Relaxed crystal structures

VFeOsAl (F-43m), relaxed in r2SCANh:
{"group": "F-43m", "cell": {"a": 5.84}, "sites": [["Al", "4a", 0, 0, 0], ["V", "4b", 0.5, 0.5, 0.5], ["Fe", "4c", 0.25, 0.25, 0.25], ["Os", "4d", 0.75, 0.75, 0.75]]}

Ta2FeRu3Al2 (P-4m2), relaxed in r2SCAN:
{"group": "P-4m2", "cell": {"a": 4.304, "c": 6.089}, "sites": [["Fe", "1a", 0, 0, 0], ["Ru", "1b", 0.5, 0.5, 0], ["Ru", "1c", 0.5, 0.5, 0.5], ["Ru", "1d", 0, 0, 0.5], ["Al", "2g", 0, 0.5, 0.2472], ["Ta", "2g", 0, 0.5, 0.7549]]}

VFeRuAl (P4/nmm), relaxed in r2SCAN:
{"group": "P4/nmm", "origin": 1, "cell": {"a": 4.118, "c": 5.819}, "sites": [["Fe", "2a", 0, 0, 0], ["Ru", "2b", 0, 0, 0.5], ["Al", "2c", 0, 0.5, 0.2393], ["V", "2c", 0, 0.5, 0.7606]]}

VFeRuAl (P4/nmm), relaxed in r2SCAN:
{"group": "P4/nmm", "origin": 1, "cell": {"a": 2.974, "c": 11.737}, "sites": [["Fe", "2c", 0, 0.5, 0.0498], ["Al", "2c", 0, 0.5, 0.8207], ["Ru", "2c", 0, 0.5, 0.3118], ["V", "2c", 0, 0.5, 0.5672]]}
